Relaxed crystal structures

YNbO2(TeO3)2 (Cmce), relaxed in r2SCAN:
{"group": "Cmce", "cell": {"a": 7.616, "b": 8.015, "c": 21.968}, "sites": [["Y", "8d", 0.2476, 0, 0], ["Nb", "8e", 0.25, 0.0043, 0.25], ["Te", "8f", 0, 0.1781, 0.1307], ["Te", "8f", 0, 0.1922, 0.3936], ["O", "8e", 0.25, 0.2793, 0.25], ["O", "8f", 0, 0.0153, 0.5645], ["O", "8f", 0, 0.0289, 0.2703], ["O", "8f", 0, 0.0707, 0.0555], ["O", "16g", 0.1858, 0.0403, 0.1605], ["O", "16g", 0.1902, 0.2424, 0.9432]]}

Cu2HgGeTeSe3 (Cm), relaxed in r2SCAN:
{"group": "Cm", "cell": {"a": 8.349, "b": 8.324, "c": 6.982, "beta": 126.02}, "sites": [["Cu", "4b", 0, 0.2363, 0], ["Hg", "2a", 0.4912, 0, 0.4847], ["Ge", "2a", 0.9757, 0, 0.4797], ["Te", "2a", 0.3612, 0, 0.7714], ["Se", "2a", 0.8897, 0, 0.755], ["Se", "4b", 0.3543, 0.2708, 0.2149]]}

Cu2CdSiTeSe3 (Cm), relaxed in r2SCAN:
{"group": "Cm", "cell": {"a": 8.287, "b": 8.237, "c": 6.878, "beta": 126.03}, "sites": [["Cu", "4b", 0, 0.2373, 0], ["Cd", "2a", 0.4943, 0, 0.4776], ["Si", "2a", 0.9767, 0, 0.4798], ["Te", "2a", 0.3524, 0, 0.7599], ["Se", "2a", 0.8913, 0, 0.7448], ["Se", "4b", 0.3576, 0.2779, 0.2237]]}

CsYCdTe3 (Cmcm), relaxed in r2SCAN:
{"group": "Cmcm", "cell": {"a": 4.534, "b": 17.105, "c": 11.884}, "sites": [["Cs", "4c", 0, 0.2511, 0.25], ["Y", "4a", 0, 0, 0], ["Cd", "4c", 0, 0.539, 0.25], ["Te", "4c", 0, 0.9364, 0.25], ["Te", "8f", 0, 0.3786, 0.5469]]}
